Relaxed structures from a DFT study of interstitial Cu at the As core of the 90° Shockley partial in GaAs (F-43m)

They can include metastable forms and reference structures, such as a clean host or a free molecule. Learned potentials proposed many of the starting structures, and made any amorphous part.

The defect in the dipole's cell (As288CuGa288, net moment 1 μB), relaxed in r2SCAN:
577
Lattice="19.6274 -19.6999 0.0151 21.968 19.6999 -0.0305 0 0 16.0337" pbc="T T T"
As 10.975 -10.276 0.011
As 17.966 -10.255 0.005
Ga 20.286 -9.435 0.004
As 20.32 -6.978 0.006
As 27.211 -6.97 0
Ga 22.636 -6.151 0.004
Ga 29.515 -6.171 0.014
Ga 8.601 -6.125 0.01
As 8.511 -3.664 0.012
As 15.822 -3.692 -0.003
As 22.746 -3.696 0.008
As 29.576 -3.717 0.016
Ga 3.823 -2.867 0.006
Ga 18.182 -2.877 0.003
Ga 25.061 -2.859 0.001
As 18.51 -0.431 0.003
As 25.33 -0.41 0.008
Ga 1.135 0.422 0.012
Ga 20.831 0.421 -0.008
As 35.436 2.803 -0.004
As 21.131 2.868 -0.001
As 28.107 2.857 -0.001
As 14.351 3.002 -0.008
Ga 16.639 3.749 -0.003
Ga 23.464 3.705 -0.001
As 30.58 6.081 0.017
As 16.71 6.182 0.001
As 23.577 6.162 -0.003
Ga 32.919 6.926 -0.014
Ga 19.005 6.988 -0.006
Ga 25.906 6.98 0.002
As 19.028 9.433 -0.006
As 25.946 9.441 -0.007
Ga 14.436 10.211 0.014
Ga 21.325 10.262 -0.012
Ga 28.274 10.256 0
As 14.417 12.648 0.046
As 21.291 12.717 -0.019
As 28.251 12.723 -0.014
Ga 16.708 13.449 -0.015
Ga 23.592 13.543 -0.02
Ga 18.882 16.787 -0.019
As 3.478 -0.413 0.066
Ga 7.908 0.417 0.059
Ga 30.522 3.582 0.058
Ga 31.899 -3.026 0.18
Ga 13.887 0.62 0.258
As 32.478 -0.649 0.742
Ga 11.63 0.618 1.317
As 34.767 -0.648 1.761
Ga 12.177 -6.063 1.941
As 12.237 -3.577 1.855
As 28.73 -0.449 1.941
As 10.963 2.938 1.897
Ga 8.703 7.024 1.946
As 16.988 -16.82 2.003
Ga 19.289 -15.981 2.009
As 19.171 -13.53 2.007
As 26.046 -13.496 1.987
Ga 14.463 -12.755 2.009
Ga 21.476 -12.707 2.006
As 14.462 -10.271 2.004
As 21.441 -10.254 2.005
As 28.308 -10.247 1.988
Ga 30.618 -9.495 1.998
Ga 9.815 -9.404 2.019
Ga 16.797 -9.44 2.011
Ga 23.743 -9.423 2.006
As 30.611 -7.07 2.002
As 16.836 -6.972 2.018
As 23.772 -6.973 2.006
As 9.83 -6.909 2.009
Ga 19.173 -6.158 2.013
Ga 26.079 -6.16 2.002
As 5.035 -3.671 2.018
As 19.293 -3.698 2.023
As 26.165 -3.706 2
Ga 35.134 -3.066 2.003
Ga 21.628 -2.863 2.013
Ga 28.471 -2.908 2.011
Ga 14.675 -2.821 1.981
As 21.895 -0.41 2.022
Ga 17.481 0.415 2.03
Ga 24.223 0.437 1.998
Ga 39.349 0.436 1.994
As 4.24 2.878 1.995
As 17.709 2.867 2.003
As 24.603 2.879 2.008
Ga 34.144 3.56 1.995
Ga 20.015 3.697 2.006
Ga 26.976 3.692 2.017
Ga 6.491 3.766 1.958
Ga 13.208 3.827 1.971
As 34.092 6.062 1.984
As 13.267 6.244 1.999
As 20.126 6.151 2
As 27.07 6.155 2.01
Ga 29.425 6.938 2.026
Ga 15.576 6.983 2.004
Ga 22.434 6.987 2.001
As 15.586 9.417 2.013
As 22.475 9.444 1.995
As 29.459 9.427 2.004
Ga 17.879 10.231 2.002
Ga 24.788 10.273 1.996
As 17.851 12.675 1.999
As 24.768 12.733 1.988
Ga 20.134 13.516 1.99
Ga 27.085 13.567 1.992
As 20.035 15.968 1.981
Ga 22.311 16.813 1.977
As 22.023 19.273 1.991
Ga 32.904 -6.312 2.097
Ga 7.353 -2.799 2.057
As 15.184 -0.405 2.063
Ga 4.658 0.433 2.058
As 31.686 2.771 2.103
As 32.875 -3.886 2.208
As 7.042 -0.343 2.197
Ga 30.994 0.402 2.395
As 11.751 -0.366 3.649
Ga 11.181 -2.762 3.913
As 38.124 -0.434 3.907
Ga 27.643 0.397 3.931
Ga 35.743 0.409 3.855
Ga 9.855 3.815 3.928
As 9.845 6.243 3.944
As 20.445 -16.821 4.013
Ga 22.732 -15.984 4.016
As 15.676 -13.545 4.008
As 22.619 -13.536 4.011
Ga 17.998 -12.718 4.01
Ga 24.909 -12.711 4.006
As 10.979 -10.269 4.018
As 17.972 -10.26 4.01
As 24.867 -10.267 4.008
Ga 27.163 -9.467 3.998
Ga 13.302 -9.397 4
Ga 20.291 -9.439 4.01
As 20.329 -6.982 4.011
As 27.161 -7.035 4.006
As 13.323 -6.906 3.981
Ga 29.472 -6.323 4.007
Ga 15.678 -6.117 4.02
Ga 22.643 -6.15 4.009
Ga 8.676 -6.015 4.02
As 29.458 -3.91 3.996
As 36.267 -3.785 4.022
As 22.758 -3.696 4.01
As 15.77 -3.649 4.033
As 8.702 -3.504 4.025
Ga 3.803 -2.88 4.014
Ga 18.151 -2.856 4.024
Ga 25.074 -2.868 4.004
As 3.478 -0.422 4.02
As 25.329 -0.415 3.994
Ga 1.164 0.429 4.003
As 28.133 2.831 4.027
As 35.422 2.849 3.975
As 14.281 2.878 3.96
As 21.135 2.872 4.013
As 7.573 3.001 3.987
Ga 16.58 3.683 4.001
Ga 23.467 3.713 4.009
Ga 37.757 3.697 3.968
As 16.682 6.134 4.005
As 23.586 6.172 4.006
Ga 32.933 6.936 3.998
Ga 12.137 7.026 4.002
Ga 18.983 6.957 4.004
Ga 25.916 6.999 4.007
As 19.019 9.407 4.001
As 12.131 9.451 4.006
As 25.967 9.467 3.999
Ga 14.446 10.187 4.026
Ga 21.315 10.247 4
Ga 28.3 10.3 3.999
As 21.287 12.702 3.994
As 28.309 12.785 3.991
Ga 16.705 13.467 4.008
Ga 23.586 13.531 3.991
As 23.477 15.985 3.983
Ga 18.877 16.812 3.971
As 18.479 -0.41 4.086
Ga 14.05 0.41 4.053
Ga 20.822 0.424 4.05
Ga 30.558 3.607 4.108
As 30.588 6.096 4.056
As 14.437 12.611 4.058
Ga 31.676 -3.049 4.2
Ga 8.067 0.616 4.272
As 31.146 -0.642 4.707
Ga 10.319 0.612 5.341
As 28.868 -0.61 5.789
As 34.815 -0.487 5.874
Ga 39.275 0.418 5.926
As 10.939 2.934 5.91
As 16.965 -16.827 6.008
Ga 19.274 -15.993 6.015
As 19.161 -13.539 6.018
As 26.044 -13.494 6.024
Ga 14.506 -12.707 6.012
Ga 21.468 -12.717 6.018
As 21.433 -10.262 6.017
As 14.485 -10.238 6.002
As 28.311 -10.249 6.003
Ga 30.614 -9.473 6.029
Ga 9.816 -9.401 6.022
Ga 16.816 -9.426 6.013
Ga 23.735 -9.435 6.011
As 16.855 -6.966 6.01
As 23.76 -6.986 6.016
As 30.608 -7.045 6.035
As 9.83 -6.909 6.023
Ga 19.19 -6.153 6.015
Ga 26.067 -6.19 6.014
Ga 12.175 -6.063 6.005
As 5.014 -3.699 6.011
As 19.314 -3.697 6.014
As 26.133 -3.745 6.016
As 12.226 -3.572 6.003
Ga 28.437 -3.015 5.99
Ga 35.093 -2.951 5.992
Ga 21.652 -2.863 6.018
Ga 7.321 -2.823 6.011
As 21.969 -0.415 6.028
Ga 4.498 0.432 6.049
Ga 24.296 0.438 6.018
As 4.236 2.887 6.009
As 17.684 2.864 6.015
As 24.608 2.885 6.013
Ga 13.229 3.728 5.972
Ga 20.002 3.69 6.011
Ga 26.968 3.699 6.004
Ga 34.233 3.681 6.016
Ga 6.499 3.768 6.018
As 20.118 6.147 6.011
As 34.154 6.147 5.998
As 13.254 6.173 5.993
As 27.07 6.163 6.01
Ga 8.708 7.015 5.965
Ga 15.559 6.95 6.01
Ga 22.429 6.98 6.007
Ga 29.413 6.976 6.03
As 15.585 9.384 6.021
As 22.471 9.437 6.005
As 29.454 9.452 6.01
Ga 17.877 10.213 6.004
Ga 24.785 10.262 6.002
As 17.857 12.656 5.998
As 24.76 12.72 5.995
Ga 20.131 13.525 5.993
Ga 27.076 13.544 5.991
As 20.03 15.983 5.979
Ga 22.308 16.825 5.983
As 22.003 19.286 5.961
Ga 32.91 -6.298 6.064
As 32.881 -3.868 6.12
Ga 14.635 -2.791 6.059
As 6.782 -0.406 6.096
Ga 17.304 0.422 6.081
As 31.906 2.818 6.109
As 14.912 -0.338 6.201
Ga 32.576 0.429 6.355
As 10.2 -0.393 7.657
Ga 35.942 0.374 7.847
Ga 10.826 -2.788 7.915
Ga 9.869 3.784 7.93
As 20.435 -16.822 8.022
Ga 22.723 -15.987 8.025
As 15.678 -13.537 8.02
As 22.624 -13.532 8.023
Ga 17.998 -12.711 8.024
Ga 24.905 -12.668 8.017
As 10.981 -10.258 8.029
As 17.971 -10.25 8.023
As 24.881 -10.226 8.017
Ga 13.314 -9.423 8.011
Ga 20.291 -9.431 8.023
Ga 27.185 -9.422 8.007
As 20.329 -6.973 8.025
As 27.208 -6.977 8.02
As 13.355 -6.948 7.989
Ga 29.514 -6.186 8.038
Ga 8.602 -6.125 8.03
Ga 15.704 -6.145 8.017
Ga 22.648 -6.146 8.024
As 36.252 -3.801 7.976
As 8.512 -3.663 8.033
As 15.827 -3.688 8.015
As 22.77 -3.687 8.025
As 29.57 -3.732 8.031
Ga 3.825 -2.866 8.025
Ga 18.188 -2.873 8.023
Ga 25.094 -2.857 8.024
As 18.516 -0.427 8.021
As 25.499 -0.414 7.958
As 38.248 -0.44 7.956
Ga 1.131 0.422 8.027
Ga 20.84 0.421 8.011
Ga 27.902 0.419 7.955
As 35.444 2.813 7.997
As 7.626 2.891 8
As 21.132 2.87 8.015
As 28.177 2.863 7.981
As 14.347 3.003 8.011
Ga 23.464 3.709 8.014
Ga 37.752 3.703 7.994
Ga 16.635 3.751 8.018
As 30.595 6.114 8.021
As 9.838 6.216 7.965
As 16.707 6.184 8.021
As 23.577 6.165 8.013
Ga 12.135 6.995 7.996
Ga 19.002 6.99 8.015
Ga 25.908 6.98 8.014
Ga 32.936 6.952 8.003
As 12.131 9.425 8.009
As 19.027 9.434 8.015
As 25.947 9.441 8.01
Ga 14.441 10.183 8.021
Ga 21.324 10.265 8.007
Ga 28.274 10.259 8.018
As 14.428 12.61 8.04
As 21.291 12.719 8
As 28.252 12.725 8.005
Ga 16.702 13.458 7.989
Ga 23.592 13.545 7.999
As 23.49 16 7.989
Ga 18.868 16.796 7.98
As 3.476 -0.412 8.083
Ga 7.91 0.418 8.081
Ga 30.581 3.631 8.058
Ga 31.893 -3.029 8.177
Ga 13.883 0.622 8.277
As 32.442 -0.63 8.584
Ga 11.626 0.619 9.344
As 34.741 -0.636 9.708
As 12.238 -3.577 9.873
As 10.962 2.939 9.918
As 16.98 -16.824 10.019
Ga 19.282 -15.984 10.028
As 19.169 -13.532 10.026
As 26.045 -13.494 10.006
Ga 14.464 -12.755 10.025
Ga 21.474 -12.707 10.025
As 14.466 -10.27 10.021
As 21.444 -10.253 10.024
As 28.306 -10.243 10.01
Ga 30.61 -9.48 10.025
Ga 9.818 -9.404 10.041
Ga 16.799 -9.438 10.029
Ga 23.747 -9.419 10.026
As 30.604 -7.053 10.038
As 16.841 -6.969 10.035
As 23.781 -6.968 10.027
As 9.831 -6.909 10.029
Ga 19.179 -6.155 10.03
Ga 12.178 -6.064 9.96
Ga 26.088 -6.149 10.025
As 5.034 -3.671 10.038
As 19.306 -3.694 10.037
As 26.189 -3.695 10.028
Ga 35.113 -3.056 9.989
Ga 21.647 -2.859 10.027
Ga 28.502 -2.894 10.042
Ga 14.676 -2.822 9.998
As 21.956 -0.41 10.008
As 28.801 -0.442 10.033
Ga 17.48 0.418 10.044
Ga 24.315 0.426 9.968
Ga 39.303 0.426 9.976
As 4.239 2.879 10.014
As 17.708 2.87 10.021
As 24.622 2.874 10.005
Ga 34.133 3.558 9.994
Ga 20.015 3.699 10.021
Ga 26.995 3.674 10.011
Ga 6.49 3.768 9.978
Ga 13.207 3.828 9.991
As 27.079 6.144 10.01
As 34.097 6.062 9.997
As 13.267 6.245 10.02
As 20.126 6.153 10.018
Ga 29.429 6.94 10.038
Ga 8.701 7.027 9.966
Ga 15.575 6.986 10.026
Ga 22.434 6.987 10.018
As 15.583 9.419 10.035
As 22.474 9.445 10.013
As 29.461 9.428 10.021
Ga 17.874 10.239 10.017
Ga 24.788 10.272 10.012
As 17.842 12.684 10.009
As 24.767 12.733 10.006
Ga 20.125 13.523 10.003
Ga 27.085 13.566 10.012
As 20.022 15.975 9.987
Ga 22.299 16.816 9.988
As 21.992 19.274 9.989
Ga 32.916 -6.35 10.075
Ga 7.352 -2.799 10.076
As 15.184 -0.405 10.079
Ga 4.655 0.433 10.077
As 31.69 2.782 10.086
As 32.891 -3.952 10.16
As 7.04 -0.342 10.217
Ga 31.089 0.384 10.335
As 11.755 -0.368 11.671
Ga 35.713 0.377 11.827
Ga 11.181 -2.763 11.931
As 38.125 -0.431 11.921
Ga 9.855 3.818 11.948
As 20.442 -16.82 12.029
Ga 22.731 -15.981 12.033
As 15.665 -13.562 12.025
As 22.624 -13.531 12.029
Ga 17.989 -12.726 12.028
Ga 24.914 -12.697 12.025
As 10.979 -10.283 12.038
As 17.968 -10.266 12.028
As 24.88 -10.249 12.027
Ga 13.299 -9.405 12.018
Ga 20.288 -9.441 12.028
Ga 27.176 -9.432 12.018
As 20.33 -6.984 12.029
As 27.191 -6.992 12.03
As 13.323 -6.912 11.999
Ga 29.494 -6.213 12.04
Ga 15.678 -6.12 12.036
Ga 22.646 -6.148 12.029
Ga 8.675 -6.016 12.039
As 36.255 -3.771 12.022
As 15.772 -3.651 12.047
As 22.768 -3.695 12.028
As 8.701 -3.505 12.043
Ga 3.795 -2.879 12.029
Ga 18.154 -2.857 12.035
Ga 25.088 -2.863 12.035
As 3.462 -0.421 12.03
As 25.335 -0.414 12.002
Ga 1.143 0.427 12.006
Ga 20.846 0.42 12.037
Ga 27.655 0.397 12.039
As 28.115 2.839 12.038
As 35.391 2.818 11.981
As 14.283 2.877 11.977
As 21.143 2.869 12.02
As 7.573 3.003 12.005
Ga 16.58 3.687 12.02
Ga 23.479 3.702 12.015
Ga 37.732 3.676 11.986
As 16.681 6.139 12.027
As 9.846 6.246 11.962
As 23.591 6.164 12.015
Ga 32.932 6.916 12.016
Ga 12.137 7.033 12.02
Ga 18.983 6.961 12.02
Ga 25.921 6.989 12.014
As 19.015 9.412 12.016
As 12.131 9.458 12.024
As 25.968 9.459 12.011
Ga 14.445 10.203 12.049
Ga 21.312 10.25 12.016
Ga 28.3 10.294 12.018
As 21.28 12.706 12.008
As 28.309 12.78 12.009
Ga 16.696 13.482 12.017
Ga 23.58 13.532 12.006
As 23.468 15.987 11.996
Ga 18.869 16.819 11.981
As 29.525 -3.78 12.053
Ga 31.791 -2.974 12.123
As 32.342 -0.636 12.122
As 18.495 -0.411 12.087
Ga 14.053 0.409 12.071
Ga 30.53 3.601 12.084
As 30.583 6.091 12.07
As 14.429 12.627 12.075
Ga 8.068 0.617 12.291
Ga 10.318 0.612 13.355
Cu 30.749 0.475 13.481
Ga 39.278 0.414 13.941
As 10.941 2.934 13.926
As 16.956 -16.833 14.025
Ga 19.267 -15.996 14.031
As 19.161 -13.54 14.034
As 26.047 -13.489 14.04
Ga 14.477 -12.745 14.028
Ga 21.468 -12.714 14.034
As 14.47 -10.266 14.018
As 21.437 -10.259 14.034
As 28.316 -10.237 14.019
Ga 30.616 -9.45 14.04
Ga 9.816 -9.41 14.039
Ga 16.803 -9.442 14.029
Ga 23.74 -9.423 14.028
As 16.847 -6.978 14.026
As 23.771 -6.974 14.034
As 30.617 -7.019 14.049
As 9.829 -6.914 14.039
Ga 19.181 -6.16 14.03
Ga 26.076 -6.153 14.034
Ga 12.173 -6.067 14.021
As 5.01 -3.7 14.024
As 19.306 -3.704 14.027
As 26.173 -3.708 14.046
As 12.227 -3.575 14.019
Ga 35.124 -2.972 14.034
Ga 21.643 -2.868 14.029
Ga 28.468 -2.866 14.039
Ga 7.317 -2.822 14.026
As 28.733 -0.454 14.029
As 35.057 -0.496 13.998
As 21.947 -0.42 14.034
Ga 24.266 0.433 14.022
As 4.237 2.888 14.024
As 17.69 2.862 14.028
As 24.603 2.88 14.028
Ga 34.17 3.584 14.023
Ga 13.231 3.727 13.988
Ga 20.009 3.686 14.022
Ga 26.961 3.706 14.029
Ga 6.499 3.772 14.033
As 20.122 6.144 14.023
As 34.121 6.077 14.02
As 13.256 6.173 14.007
As 27.064 6.166 14.028
Ga 8.71 7.025 13.981
Ga 15.557 6.962 14.031
Ga 22.434 6.975 14.02
As 15.58 9.4 14.047
As 22.471 9.433 14.017
As 29.454 9.442 14.029
Ga 17.875 10.22 14.02
Ga 24.786 10.257 14.016
As 17.849 12.664 14.011
As 24.758 12.717 14.008
Ga 20.125 13.527 14.01
Ga 27.073 13.543 14.006
As 20.021 15.984 13.994
Ga 22.301 16.825 13.999
As 22.005 19.286 13.98
Ga 32.916 -6.256 14.091
As 32.884 -3.825 14.131
Ga 14.636 -2.792 14.073
As 6.774 -0.405 14.109
Ga 4.489 0.431 14.059
Ga 17.316 0.419 14.088
As 31.784 2.708 14.13
Ga 29.412 6.962 14.054
As 14.921 -0.34 14.215
Ga 32.825 0.275 14.488
As 10.198 -0.393 15.669
Ga 10.824 -2.787 15.929
Ga 9.87 3.786 15.944
As 20.435 -16.823 16.037
Ga 22.724 -15.986 16.04
As 15.673 -13.541 16.037
As 22.626 -13.531 16.038
Ga 17.995 -12.714 16.039
Ga 24.907 -12.666 16.032
As 24.884 -10.224 16.033
Ga 13.306 -9.434 16.025
Ga 27.187 -9.416 16.022
As 13.351 -6.956 16.004
Ga 15.698 -6.151 16.033
As 36.265 -3.816 16.021
As 38.328 -0.444 16.017
Ga 27.652 0.431 15.975
Ga 36.053 0.392 15.995
As 7.627 2.891 16.014
Ga 37.748 3.703 16.01
As 9.84 6.218 15.979
Ga 12.139 6.995 16.007
As 12.135 9.426 16.014
As 23.489 15.999 16.003
